Relaxed structures from a DFT study of Hf on Mo's site in free-standing monolayer 2H-MoSe2

They can include metastable forms and reference structures, such as a clean host or a free molecule. Learned potentials proposed many of the starting structures, and made any amorphous part.

A slab (HfMo35Se72, charge +1, net moment 1 μB), relaxed in HSE06:
108
Lattice="19.6876 0 0 -9.8438 17.05 0 0 0 19" pbc="T T F"
Se 6.572 1.898 7.848
Se 9.844 1.898 7.846
Se 13.115 1.898 7.848
Se 0.001 2.021 7.827
Se 4.93 4.743 7.848
Se 8.206 4.738 7.849
Se 11.482 4.738 7.849
Se 14.758 4.743 7.848
Se -1.655 4.798 7.83
Se 1.655 4.798 7.829
Se -3.287 7.592 7.846
Se 0 7.598 7.849
Se 3.287 7.591 7.847
Se 6.565 7.576 7.846
Se 9.844 7.574 7.849
Se 13.122 7.576 7.846
Se -4.913 10.408 7.847
Se -1.637 10.421 7.845
Se 1.638 10.421 7.845
Se 4.913 10.407 7.846
Se 8.201 10.409 7.848
Se 11.486 10.409 7.848
Se -6.516 13.218 7.829
Se 6.516 13.217 7.829
Se -3.264 13.251 7.849
Se 0 13.257 7.845
Se 3.264 13.251 7.849
Se -8.09 16.038 7.828
Se 8.094 16.038 7.827
Se -4.86 16.084 7.828
Se -1.626 16.101 7.846
Se 1.626 16.101 7.846
Se 4.861 16.084 7.83
Se 3.283 1.894 7.87
Se 16.405 1.895 7.869
Se 9.845 13.26 7.87
Hf 0.001 0 9.5
Mo 9.844 0.005 9.5
Mo 4.935 2.85 9.5
Mo 8.209 2.842 9.5
Mo 11.479 2.842 9.5
Mo 14.754 2.848 9.5
Mo -1.665 2.952 9.5
Mo 1.663 2.954 9.5
Mo -3.29 5.704 9.5
Mo 0 5.705 9.5
Mo 3.29 5.702 9.5
Mo 6.566 5.687 9.5
Mo 9.844 5.683 9.5
Mo 13.122 5.688 9.5
Mo -1.644 8.535 9.5
Mo 1.644 8.535 9.5
Mo 4.926 8.522 9.5
Mo 8.201 8.52 9.5
Mo 11.487 8.52 9.5
Mo 14.761 8.523 9.5
Mo 6.55 11.349 9.5
Mo -6.55 11.35 9.5
Mo -3.274 11.358 9.5
Mo 0 11.367 9.5
Mo 3.275 11.359 9.5
Mo 9.843 11.352 9.5
Mo -8.117 14.131 9.5
Mo 8.117 14.133 9.5
Mo -4.904 14.198 9.5
Mo -1.63 14.206 9.5
Mo 1.631 14.206 9.5
Mo 4.904 14.197 9.5
Mo -6.452 17.013 9.5
Mo -3.26 17.047 9.5
Mo 3.259 17.048 9.5
Mo 6.455 17.015 9.5
Se 3.283 1.894 11.13
Se 16.405 1.895 11.131
Se 9.845 13.26 11.13
Se 6.572 1.898 11.153
Se 9.844 1.898 11.155
Se 13.115 1.898 11.152
Se 0.001 2.021 11.173
Se 4.93 4.743 11.153
Se 8.206 4.738 11.152
Se 11.482 4.738 11.152
Se 14.758 4.743 11.152
Se -1.655 4.798 11.171
Se 1.655 4.798 11.171
Se -3.287 7.592 11.154
Se 0 7.598 11.152
Se 3.287 7.591 11.154
Se 6.565 7.576 11.155
Se 9.844 7.574 11.152
Se 13.122 7.576 11.155
Se -4.913 10.408 11.154
Se -1.637 10.421 11.156
Se 1.638 10.421 11.156
Se 4.913 10.407 11.154
Se 8.201 10.409 11.153
Se 11.486 10.409 11.152
Se -6.516 13.218 11.172
Se 6.516 13.218 11.171
Se -3.264 13.251 11.151
Se 0 13.257 11.155
Se 3.264 13.251 11.152
Se -8.091 16.038 11.172
Se 8.094 16.038 11.173
Se -4.861 16.084 11.172
Se -1.626 16.101 11.154
Se 1.626 16.101 11.154
Se 4.862 16.084 11.171

A slab (HfMo35Se72, net moment 2 μB), relaxed in HSE06:
108
Lattice="19.6876 0 0 -9.8438 17.05 0 0 0 19" pbc="T T F"
Se 3.294 1.901 7.848
Se 9.843 1.896 7.849
Se -0.006 2.012 7.811
Se 8.206 4.737 7.849
Se 14.761 4.741 7.849
Se -1.651 4.797 7.832
Se -3.283 7.591 7.849
Se 0.004 7.594 7.848
Se 3.284 7.588 7.844
Se 6.564 7.576 7.849
Se 13.124 7.577 7.848
Se -4.911 10.411 7.849
Se -1.636 10.422 7.846
Se 1.638 10.42 7.847
Se 4.912 10.407 7.848
Se 8.202 10.413 7.85
Se 11.487 10.412 7.849
Se -6.515 13.222 7.832
Se 6.515 13.219 7.829
Se -3.265 13.256 7.848
Se -0.001 13.258 7.847
Se 3.264 13.25 7.849
Se -8.103 16.038 7.811
Se 8.102 16.043 7.838
Se -1.63 16.099 7.844
Se 1.625 16.1 7.848
Se 4.863 16.082 7.829
Se 6.571 1.896 7.852
Se 13.12 1.896 7.85
Se 16.414 1.894 7.875
Se 4.928 4.743 7.851
Se 11.483 4.736 7.851
Se 1.656 4.766 7.851
Se 9.844 7.576 7.851
Se 9.847 13.267 7.875
Se -4.888 16.1 7.851
Hf 0.04 0.022 9.5
Mo 3.335 0.015 9.5
Mo 9.841 0 9.5
Mo 4.93 2.846 9.5
Mo 8.209 2.845 9.5
Mo 11.482 2.84 9.5
Mo 14.757 2.849 9.501
Mo -1.645 2.949 9.5
Mo 1.68 2.879 9.5
Mo -3.289 5.702 9.501
Mo -0.004 5.707 9.5
Mo 3.291 5.709 9.5
Mo 6.569 5.685 9.5
Mo 9.844 5.683 9.5
Mo 13.124 5.687 9.501
Mo -1.639 8.535 9.501
Mo 1.645 8.533 9.501
Mo 4.921 8.522 9.501
Mo 8.201 8.523 9.501
Mo 11.487 8.522 9.501
Mo 14.764 8.524 9.501
Mo -6.55 11.35 9.501
Mo -3.271 11.363 9.501
Mo 0 11.367 9.501
Mo 3.274 11.359 9.501
Mo 6.548 11.351 9.5
Mo 9.846 11.354 9.5
Mo -8.112 14.149 9.5
Mo 8.113 14.136 9.5
Mo -4.903 14.193 9.501
Mo -1.631 14.208 9.5
Mo 1.631 14.205 9.5
Mo 4.901 14.196 9.5
Mo -3.254 17.045 9.5
Mo 3.261 17.044 9.501
Mo 6.456 17.008 9.5
Se 6.571 1.896 11.149
Se 16.414 1.894 11.126
Se 4.928 4.743 11.149
Se 11.483 4.736 11.15
Se 1.656 4.766 11.149
Se 9.844 7.576 11.15
Se 9.847 13.267 11.125
Se -4.888 16.101 11.15
Se 3.294 1.901 11.152
Se 9.843 1.896 11.152
Se 13.12 1.896 11.151
Se -0.006 2.012 11.189
Se 8.206 4.737 11.152
Se 14.761 4.741 11.153
Se -1.651 4.797 11.169
Se -3.283 7.591 11.152
Se 0.004 7.594 11.153
Se 3.284 7.588 11.157
Se 6.564 7.576 11.152
Se 13.124 7.577 11.153
Se -4.911 10.411 11.152
Se -1.636 10.422 11.155
Se 1.638 10.42 11.154
Se 4.912 10.407 11.153
Se 8.202 10.413 11.151
Se 11.487 10.412 11.152
Se -6.515 13.222 11.169
Se 6.515 13.22 11.172
Se -3.265 13.256 11.153
Se -0.001 13.258 11.154
Se 3.264 13.251 11.152
Se -8.104 16.039 11.189
Se 8.103 16.043 11.162
Se -1.63 16.099 11.157
Se 1.625 16.1 11.153
Se 4.863 16.082 11.171

A slab (HfMo35Se72), relaxed in HSE06:
108
Lattice="19.6876 0 0 -9.8438 17.05 0 0 0 19" pbc="T T F"
Se 3.305 1.899 7.847
Se 9.847 1.895 7.848
Se 13.128 1.895 7.849
Se 0.001 2.01 7.845
Se 8.209 4.737 7.848
Se 14.767 4.733 7.849
Se -1.647 4.81 7.823
Se 0.005 7.598 7.848
Se 3.285 7.592 7.842
Se 9.845 7.572 7.848
Se 13.126 7.575 7.848
Se -4.916 10.416 7.846
Se -1.64 10.425 7.846
Se 1.637 10.422 7.849
Se 4.911 10.408 7.842
Se 3.266 13.247 7.848
Se 9.851 13.238 7.846
Se -3.277 13.259 7.849
Se -0.005 13.258 7.846
Se 8.103 16.044 7.845
Se -8.114 16.051 7.755
Se -1.635 16.099 7.846
Se 4.854 16.071 7.824
Se 6.576 1.897 7.851
Se 16.438 1.876 7.886
Se 4.93 4.745 7.851
Se 11.487 4.734 7.853
Se 1.661 4.771 7.852
Se -3.285 7.592 7.852
Se 6.565 7.576 7.851
Se 8.199 10.407 7.851
Se 11.489 10.406 7.851
Se -6.553 13.241 7.854
Se 6.542 13.226 7.852
Se -4.9 16.104 7.854
Se 1.626 16.098 7.852
Mo 3.317 0.021 9.5
Mo 6.584 -0.001 9.5
Mo 9.839 0.001 9.5
Mo 4.935 2.847 9.5
Mo 8.213 2.846 9.5
Mo 11.489 2.835 9.5
Mo 14.767 2.841 9.5
Mo 1.694 2.88 9.5
Mo -1.62 2.976 9.5
Mo -3.285 5.695 9.5
Mo -0.007 5.711 9.5
Mo 3.294 5.715 9.5
Mo 6.571 5.684 9.5
Mo 9.846 5.682 9.5
Mo 13.133 5.683 9.5
Mo -4.925 8.528 9.5
Mo -1.638 8.538 9.5
Mo 1.646 8.533 9.5
Mo 4.919 8.527 9.5
Mo 8.207 8.517 9.5
Mo 11.486 8.514 9.5
Mo -6.551 11.348 9.5
Mo 6.542 11.339 9.5
Mo -3.278 11.364 9.5
Mo -0.003 11.368 9.5
Mo 3.277 11.358 9.5
Mo 9.846 11.352 9.5
Mo 8.197 14.143 9.5
Mo -4.913 14.203 9.5
Mo -1.637 14.206 9.5
Mo 1.631 14.199 9.5
Mo 4.894 14.2 9.5
Mo 11.484 14.166 9.5
Hf -9.74 16.99 9.5
Mo 3.269 17.047 9.5
Mo 6.456 16.965 9.5
Se 6.576 1.897 11.15
Se 16.438 1.876 11.115
Se 4.93 4.745 11.149
Se 11.487 4.734 11.148
Se 1.661 4.771 11.149
Se -3.285 7.592 11.149
Se 6.565 7.576 11.149
Se 8.199 10.407 11.149
Se 11.489 10.407 11.15
Se -6.553 13.241 11.147
Se 6.542 13.226 11.149
Se -4.9 16.104 11.146
Se 1.626 16.098 11.149
Se 3.305 1.9 11.154
Se 9.846 1.895 11.153
Se 13.128 1.895 11.152
Se 0.001 2.009 11.155
Se 8.209 4.737 11.153
Se 14.767 4.733 11.152
Se -1.647 4.81 11.177
Se 0.005 7.598 11.153
Se 3.285 7.592 11.158
Se 9.845 7.572 11.153
Se 13.126 7.575 11.152
Se -4.916 10.416 11.155
Se -1.641 10.425 11.154
Se 1.637 10.422 11.152
Se 4.911 10.408 11.158
Se 3.266 13.247 11.153
Se 9.851 13.238 11.154
Se -3.277 13.259 11.152
Se -0.005 13.258 11.154
Se 8.104 16.044 11.156
Se -8.115 16.052 11.245
Se -1.635 16.099 11.155
Se 4.854 16.071 11.177

A slab (HfMo35Se72), relaxed in HSE06:
108
Lattice="19.6876 0 0 -9.8438 17.05 0 0 0 19" pbc="T T F"
Se 3.295 1.901 7.849
Se 9.844 1.896 7.849
Se -0.006 2.014 7.813
Se 8.206 4.737 7.849
Se 14.761 4.741 7.849
Se -1.651 4.797 7.833
Se -3.283 7.591 7.848
Se 0.004 7.595 7.848
Se 3.284 7.589 7.845
Se 6.564 7.576 7.85
Se 13.124 7.577 7.848
Se -4.911 10.41 7.849
Se -1.636 10.422 7.846
Se 1.637 10.42 7.847
Se 4.911 10.407 7.848
Se 8.202 10.413 7.85
Se 11.487 10.412 7.849
Se -6.515 13.222 7.833
Se 6.514 13.219 7.83
Se -3.265 13.256 7.849
Se -0.001 13.257 7.847
Se 3.263 13.25 7.849
Se -8.102 16.037 7.813
Se 8.103 16.044 7.838
Se -1.63 16.099 7.844
Se 1.625 16.1 7.848
Se 4.862 16.082 7.831
Se 6.572 1.896 7.851
Se 13.12 1.896 7.85
Se 16.413 1.895 7.874
Se 4.928 4.743 7.851
Se 11.483 4.736 7.851
Se 1.656 4.768 7.851
Se 9.844 7.576 7.851
Se 9.848 13.266 7.875
Se -4.887 16.1 7.851
Hf 0.038 0.02 9.5
Mo 3.336 0.014 9.5
Mo 9.841 0 9.501
Mo 4.931 2.846 9.5
Mo 8.209 2.845 9.5
Mo 11.482 2.841 9.501
Mo 14.758 2.849 9.501
Mo -1.647 2.948 9.501
Mo 1.68 2.881 9.5
Mo -3.289 5.703 9.501
Mo -0.004 5.709 9.5
Mo 3.291 5.709 9.5
Mo 6.569 5.685 9.5
Mo 9.844 5.683 9.501
Mo 13.124 5.686 9.501
Mo -1.639 8.535 9.501
Mo 1.645 8.533 9.501
Mo 4.921 8.522 9.501
Mo 8.201 8.523 9.501
Mo 11.487 8.522 9.501
Mo 14.764 8.524 9.501
Mo -6.55 11.35 9.501
Mo 6.547 11.35 9.501
Mo -3.271 11.362 9.501
Mo 0 11.366 9.501
Mo 3.274 11.359 9.501
Mo 9.846 11.355 9.5
Mo -8.114 14.147 9.5
Mo 8.114 14.135 9.5
Mo -4.903 14.192 9.501
Mo -1.631 14.208 9.501
Mo 1.631 14.205 9.501
Mo 4.9 14.195 9.501
Mo -3.254 17.045 9.5
Mo 3.259 17.045 9.501
Mo 6.455 17.01 9.5
Se 6.572 1.896 11.149
Se 16.414 1.894 11.127
Se 4.928 4.743 11.149
Se 1.656 4.767 11.149
Se 9.844 7.576 11.15
Se 9.847 13.267 11.126
Se -4.887 16.1 11.15
Se 3.295 1.902 11.151
Se 9.843 1.896 11.152
Se 13.12 1.896 11.151
Se -0.005 2.013 11.187
Se 8.206 4.737 11.152
Se 11.483 4.736 11.15
Se 14.761 4.742 11.153
Se -1.65 4.797 11.168
Se -3.283 7.591 11.153
Se 0.004 7.594 11.153
Se 3.284 7.588 11.157
Se 6.564 7.576 11.152
Se 13.124 7.577 11.153
Se -4.911 10.41 11.152
Se -1.636 10.422 11.155
Se 1.637 10.42 11.154
Se 4.912 10.407 11.154
Se 8.202 10.413 11.151
Se 11.487 10.412 11.152
Se -6.515 13.221 11.169
Se 6.515 13.22 11.171
Se -3.265 13.256 11.153
Se -0.001 13.257 11.154
Se 3.263 13.25 11.152
Se -8.103 16.038 11.187
Se 8.104 16.044 11.162
Se -1.63 16.099 11.157
Se 1.624 16.099 11.154
Se 4.863 16.082 11.171

A slab (HfMo35Se72, charge +2, net moment 2 μB), relaxed in HSE06:
108
Lattice="19.6876 0 0 -9.8438 17.05 0 0 0 19" pbc="T T F"
Se 6.573 1.896 7.847
Se 9.842 1.896 7.843
Se 13.117 1.899 7.847
Se -0.002 2.022 7.826
Se 4.928 4.74 7.844
Se 8.206 4.739 7.847
Se 11.484 4.736 7.848
Se 14.758 4.74 7.847
Se -1.654 4.801 7.827
Se 1.656 4.797 7.826
Se -3.284 7.59 7.844
Se -0.001 7.597 7.847
Se 3.287 7.591 7.846
Se 6.567 7.574 7.845
Se 9.842 7.574 7.848
Se 13.123 7.579 7.842
Se -4.914 10.407 7.845
Se -1.636 10.423 7.843
Se 1.64 10.42 7.843
Se 4.913 10.407 7.846
Se 8.202 10.412 7.844
Se 11.488 10.409 7.847
Se -6.517 13.221 7.826
Se 6.517 13.216 7.824
Se -3.264 13.251 7.849
Se -0.002 13.256 7.843
Se 3.264 13.253 7.847
Se -8.092 16.038 7.825
Se 8.091 16.039 7.824
Se -4.864 16.083 7.825
Se -1.627 16.102 7.845
Se 1.628 16.099 7.845
Se 4.859 16.081 7.827
Se 3.283 1.896 7.869
Se 16.411 1.891 7.868
Se 9.843 13.258 7.868
Mo 9.846 0.004 9.5
Mo 13.104 -0.001 9.5
Mo 8.21 2.844 9.5
Mo 11.476 2.839 9.5
Mo 14.76 2.844 9.5
Mo 4.938 2.85 9.5
Mo -1.663 2.959 9.5
Mo 1.66 2.955 9.499
Mo -3.291 5.702 9.5
Mo 0.004 5.703 9.5
Mo 3.291 5.701 9.5
Mo 6.561 5.684 9.5
Mo 9.846 5.682 9.5
Mo 13.123 5.692 9.5
Mo -1.643 8.538 9.5
Mo 1.642 8.534 9.5
Mo 4.928 8.521 9.5
Mo 8.201 8.526 9.5
Mo 11.486 8.517 9.5
Mo 14.764 8.52 9.5
Mo 6.552 11.349 9.5
Mo 9.843 11.348 9.5
Mo -6.549 11.355 9.5
Mo -3.275 11.356 9.5
Mo 0.003 11.365 9.5
Mo 3.274 11.362 9.5
Mo -8.118 14.13 9.5
Mo 8.114 14.134 9.499
Mo -4.905 14.199 9.501
Mo -1.629 14.209 9.5
Mo 1.628 14.204 9.5
Mo 4.907 14.195 9.5
Hf -9.84 17.048 9.498
Mo -6.452 17.014 9.5
Mo -3.265 17.044 9.5
Mo 6.45 17.009 9.499
Se 3.282 1.896 11.131
Se 16.412 1.891 11.132
Se 9.842 13.259 11.131
Se 6.573 1.897 11.154
Se 9.842 1.896 11.157
Se 13.117 1.899 11.153
Se -0.002 2.021 11.173
Se 4.928 4.74 11.157
Se 8.206 4.739 11.153
Se 11.484 4.736 11.152
Se 14.758 4.741 11.153
Se -1.653 4.8 11.173
Se 1.656 4.796 11.174
Se -3.284 7.59 11.156
Se -0.001 7.596 11.153
Se 3.287 7.591 11.154
Se 6.567 7.575 11.155
Se 9.842 7.574 11.153
Se 13.123 7.579 11.158
Se -4.914 10.407 11.155
Se -1.636 10.423 11.157
Se 1.64 10.42 11.157
Se 4.913 10.407 11.154
Se 8.201 10.412 11.156
Se 11.488 10.409 11.153
Se -6.517 13.221 11.175
Se 6.518 13.217 11.174
Se -3.263 13.251 11.152
Se -0.001 13.256 11.157
Se 3.265 13.253 11.153
Se -8.094 16.04 11.173
Se 8.092 16.039 11.172
Se -4.864 16.083 11.176
Se -1.627 16.102 11.156
Se 1.628 16.099 11.156
Se 4.86 16.081 11.173

A slab (HfMo35Se72, charge -1, net moment 1 μB), relaxed in r2SCAN+rVV10:
108
Lattice="19.822 0 0 -9.911 17.1663 0 0 0 19" pbc="T T F"
Se 3.312 1.907 7.847
Se 6.613 1.906 7.845
Se 9.912 1.906 7.843
Se 13.216 1.906 7.843
Se 0 2.003 7.823
Se -1.657 4.823 7.827
Se 1.665 4.799 7.841
Se 4.958 4.772 7.845
Se 8.261 4.768 7.843
Se 11.565 4.767 7.845
Se 14.868 4.768 7.843
Se -3.304 7.642 7.842
Se 0.004 7.646 7.841
Se 3.306 7.64 7.838
Se 6.608 7.629 7.844
Se 9.912 7.628 7.843
Se 13.216 7.629 7.843
Se -4.946 10.486 7.839
Se -1.648 10.493 7.84
Se 1.65 10.492 7.84
Se 4.947 10.483 7.838
Se 8.257 10.486 7.845
Se 11.567 10.486 7.845
Se -6.587 13.33 7.843
Se -3.293 13.345 7.841
Se 0 13.347 7.839
Se 3.291 13.339 7.84
Se 6.587 13.324 7.841
Se 9.915 13.345 7.847
Se -8.173 16.163 7.787
Se -4.926 16.206 7.842
Se -1.643 16.207 7.839
Se 1.641 16.206 7.842
Se 4.906 16.189 7.827
Se 8.177 16.165 7.823
Se 16.536 1.898 7.868
Mo 3.353 0 9.5
Mo 1.683 2.906 9.5
Mo 4.962 2.863 9.5
Mo 8.264 2.861 9.5
Mo 11.564 2.857 9.5
Mo 14.865 2.862 9.5
Mo -1.648 2.959 9.5
Mo -3.307 5.74 9.5
Mo 0 5.748 9.5
Mo 3.311 5.747 9.5
Mo 6.611 5.723 9.5
Mo 9.912 5.721 9.5
Mo 13.218 5.723 9.5
Mo -4.954 8.586 9.5
Mo -1.649 8.593 9.5
Mo 1.655 8.591 9.5
Mo 4.952 8.585 9.5
Mo 8.26 8.58 9.5
Mo 11.565 8.578 9.5
Mo -6.59 11.428 9.5
Mo -3.295 11.44 9.5
Mo 0.001 11.444 9.5
Mo 3.298 11.437 9.5
Mo 6.589 11.426 9.5
Mo 9.912 11.437 9.5
Mo -8.236 14.262 9.5
Mo -4.937 14.295 9.5
Mo -1.644 14.3 9.5
Mo 1.645 14.297 9.499
Mo 4.933 14.292 9.499
Mo 8.236 14.256 9.5
Hf -9.86 17.138 9.5
Mo 6.524 17.114 9.499
Mo -3.282 17.159 9.5
Mo -0.001 17.163 9.5
Mo 3.286 17.16 9.5
Se 16.535 1.897 11.131
Se 3.311 1.907 11.153
Se 6.613 1.906 11.155
Se 9.913 1.906 11.157
Se 13.216 1.906 11.157
Se 0 2.003 11.176
Se -1.657 4.823 11.173
Se 1.665 4.799 11.159
Se 4.958 4.772 11.155
Se 8.261 4.768 11.156
Se 11.565 4.767 11.154
Se 14.868 4.768 11.157
Se -3.304 7.642 11.158
Se 0.004 7.646 11.159
Se 3.306 7.641 11.162
Se 6.608 7.629 11.156
Se 9.912 7.628 11.156
Se 13.216 7.629 11.157
Se -4.946 10.486 11.16
Se -1.648 10.493 11.16
Se 1.65 10.492 11.159
Se 4.947 10.483 11.162
Se 8.257 10.486 11.155
Se 11.567 10.486 11.155
Se -6.587 13.33 11.157
Se -3.293 13.345 11.159
Se 0 13.347 11.16
Se 3.292 13.34 11.159
Se 6.587 13.325 11.158
Se 9.915 13.345 11.153
Se -8.174 16.163 11.213
Se -4.926 16.206 11.158
Se -1.643 16.206 11.16
Se 1.641 16.206 11.157
Se 4.906 16.189 11.172
Se 8.176 16.165 11.176

A slab (HfMo35Se72, charge -1, net moment 1 μB), relaxed in HSE06:
108
Lattice="19.6876 0 0 -9.8438 17.05 0 0 0 19" pbc="T T F"
Se -0.001 2.002 7.825
Se -1.646 4.797 7.831
Se 1.654 4.769 7.848
Se -3.283 7.593 7.849
Se 0.004 7.596 7.848
Se 3.283 7.59 7.845
Se -4.913 10.416 7.847
Se -1.638 10.423 7.847
Se 1.637 10.421 7.848
Se 4.912 10.411 7.845
Se -6.543 13.239 7.85
Se 3.267 13.249 7.848
Se 6.54 13.233 7.848
Se -3.272 13.256 7.849
Se -0.002 13.257 7.847
Se -8.11 16.049 7.787
Se -4.892 16.097 7.849
Se -1.633 16.097 7.847
Se 1.627 16.097 7.849
Se 4.866 16.077 7.831
Se 8.11 16.05 7.825
Se 3.29 1.894 7.856
Se 6.569 1.894 7.852
Se 9.844 1.894 7.85
Se 13.124 1.893 7.85
Se 16.423 1.885 7.881
Se 4.925 4.741 7.852
Se 8.205 4.737 7.851
Se 11.486 4.735 7.853
Se 14.767 4.737 7.851
Se 6.563 7.578 7.851
Se 9.844 7.576 7.851
Se 13.126 7.578 7.85
Se 8.2 10.414 7.852
Se 11.488 10.414 7.852
Se 9.848 13.253 7.856
Mo 3.334 0.001 9.5
Mo 4.93 2.845 9.5
Mo 8.209 2.843 9.5
Mo 11.485 2.838 9.5
Mo 14.761 2.844 9.5
Mo 1.677 2.89 9.5
Mo -1.638 2.952 9.5
Mo -3.285 5.703 9.5
Mo -0.002 5.711 9.5
Mo 3.288 5.71 9.5
Mo 6.566 5.685 9.5
Mo 9.845 5.683 9.5
Mo 13.128 5.685 9.5
Mo -4.921 8.529 9.5
Mo -1.638 8.536 9.5
Mo 1.644 8.534 9.5
Mo 4.918 8.527 9.5
Mo 8.203 8.521 9.5
Mo 11.486 8.52 9.5
Mo 6.543 11.347 9.5
Mo -6.546 11.35 9.5
Mo -3.274 11.363 9.5
Mo -0.001 11.367 9.5
Mo 3.275 11.359 9.5
Mo 9.845 11.358 9.5
Mo -4.905 14.198 9.5
Mo -1.634 14.204 9.5
Mo 1.632 14.201 9.5
Mo 4.896 14.196 9.5
Mo 8.179 14.152 9.5
Mo 11.509 14.162 9.5
Hf -9.794 17.021 9.5
Mo -3.259 17.044 9.5
Mo -0.003 17.047 9.5
Mo 3.262 17.043 9.5
Mo 6.468 16.992 9.5
Se 3.29 1.894 11.144
Se 6.569 1.894 11.148
Se 16.423 1.884 11.119
Se 4.925 4.741 11.148
Se 8.205 4.737 11.15
Se 11.486 4.735 11.148
Se 6.563 7.578 11.149
Se 9.844 7.576 11.15
Se 8.2 10.414 11.148
Se 11.488 10.414 11.148
Se 9.848 13.253 11.145
Se 9.844 1.894 11.15
Se 13.124 1.893 11.15
Se -0.001 2.001 11.175
Se 14.767 4.737 11.15
Se -1.646 4.797 11.169
Se 1.654 4.769 11.152
Se -3.283 7.593 11.151
Se 0.004 7.596 11.152
Se 3.283 7.59 11.155
Se 13.126 7.578 11.15
Se -4.913 10.416 11.154
Se -1.638 10.423 11.153
Se 1.637 10.421 11.153
Se 4.912 10.411 11.155
Se -6.543 13.239 11.151
Se 3.267 13.249 11.152
Se 6.541 13.233 11.152
Se -3.272 13.256 11.152
Se -0.002 13.257 11.153
Se -8.111 16.049 11.213
Se -4.893 16.097 11.151
Se -1.633 16.097 11.154
Se 1.627 16.097 11.151
Se 4.867 16.077 11.169
Se 8.11 16.05 11.174

A slab (HfMo35Se72, charge -2), relaxed in r2SCAN+rVV10:
108
Lattice="19.822 0 0 -9.911 17.1663 0 0 0 19" pbc="T T F"
Se 6.607 1.903 7.846
Se 9.911 1.904 7.842
Se 13.215 1.904 7.843
Se 0.001 1.993 7.805
Se -1.657 4.797 7.839
Se 1.657 4.796 7.841
Se 4.952 4.769 7.847
Se 8.257 4.767 7.844
Se 11.564 4.768 7.843
Se 14.869 4.77 7.844
Se -3.302 7.639 7.84
Se 0 7.641 7.841
Se 3.301 7.638 7.841
Se 6.604 7.629 7.844
Se 9.91 7.63 7.843
Se 13.217 7.631 7.843
Se -4.946 10.486 7.839
Se -1.648 10.492 7.84
Se 1.648 10.491 7.84
Se 4.945 10.485 7.838
Se 8.256 10.491 7.844
Se 11.566 10.492 7.845
Se -6.586 13.333 7.839
Se -3.294 13.345 7.841
Se -0.001 13.346 7.839
Se 3.293 13.344 7.838
Se 6.586 13.332 7.836
Se -8.183 16.169 7.805
Se -4.928 16.202 7.838
Se -1.644 16.206 7.839
Se 1.643 16.205 7.837
Se 4.928 16.203 7.835
Se 8.187 16.17 7.802
Se 3.299 1.904 7.857
Se 16.524 1.904 7.854
Se 9.911 13.356 7.852
Hf 0.001 0 9.501
Mo -1.667 2.912 9.5
Mo 1.668 2.911 9.502
Mo 4.958 2.862 9.502
Mo 8.261 2.858 9.499
Mo 11.561 2.859 9.497
Mo 14.864 2.862 9.497
Mo -3.305 5.743 9.499
Mo -0.001 5.745 9.501
Mo 3.305 5.743 9.502
Mo 6.606 5.723 9.5
Mo 9.911 5.722 9.498
Mo 13.216 5.724 9.498
Mo -4.951 8.586 9.499
Mo -1.651 8.592 9.499
Mo 1.65 8.591 9.5
Mo 4.95 8.586 9.499
Mo 8.257 8.582 9.499
Mo 11.564 8.582 9.498
Mo -6.588 11.432 9.499
Mo -3.295 11.44 9.499
Mo 0 11.444 9.498
Mo 3.295 11.44 9.498
Mo 6.588 11.432 9.498
Mo 9.91 11.442 9.498
Mo -8.225 14.264 9.5
Mo -4.935 14.294 9.5
Mo -1.644 14.299 9.498
Mo 1.644 14.299 9.496
Mo 4.935 14.294 9.496
Mo 8.224 14.265 9.498
Mo -6.553 17.153 9.502
Mo -3.284 17.155 9.5
Mo 0 17.16 9.497
Mo 3.285 17.155 9.496
Mo 6.555 17.153 9.497
Se 3.3 1.904 11.148
Se 16.522 1.903 11.143
Se 9.909 13.355 11.146
Se 6.609 1.903 11.155
Se 9.912 1.904 11.153
Se 13.214 1.903 11.151
Se -0.001 1.993 11.198
Se -1.658 4.797 11.162
Se 1.657 4.797 11.163
Se 4.953 4.77 11.156
Se 8.259 4.767 11.154
Se 11.564 4.767 11.153
Se 14.868 4.77 11.153
Se -3.303 7.639 11.158
Se -0.001 7.642 11.159
Se 3.302 7.639 11.159
Se 6.605 7.631 11.155
Se 9.911 7.63 11.154
Se 13.216 7.63 11.154
Se -4.946 10.486 11.158
Se -1.648 10.492 11.158
Se 1.648 10.493 11.157
Se 4.946 10.487 11.158
Se 8.255 10.492 11.152
Se 11.566 10.491 11.152
Se -6.586 13.332 11.16
Se -3.292 13.344 11.157
Se 0.001 13.347 11.157
Se 3.293 13.345 11.155
Se 6.585 13.332 11.158
Se -8.184 16.168 11.197
Se -4.927 16.202 11.163
Se -1.643 16.205 11.157
Se 1.644 16.205 11.156
Se 4.927 16.202 11.158
Se 8.185 16.169 11.195
